Relaxed crystal structures

ReBO4 (I41/amd), relaxed in r2SCAN:
{"group": "I4_1/amd", "origin": 2, "cell": {"a": 6.265, "c": 5.38}, "sites": [["Re", "4a", 0, 0.75, 0.125], ["B", "4b", 0, 0.25, 0.375], ["O", "16h", 0, 0.0783, 0.1912]]}
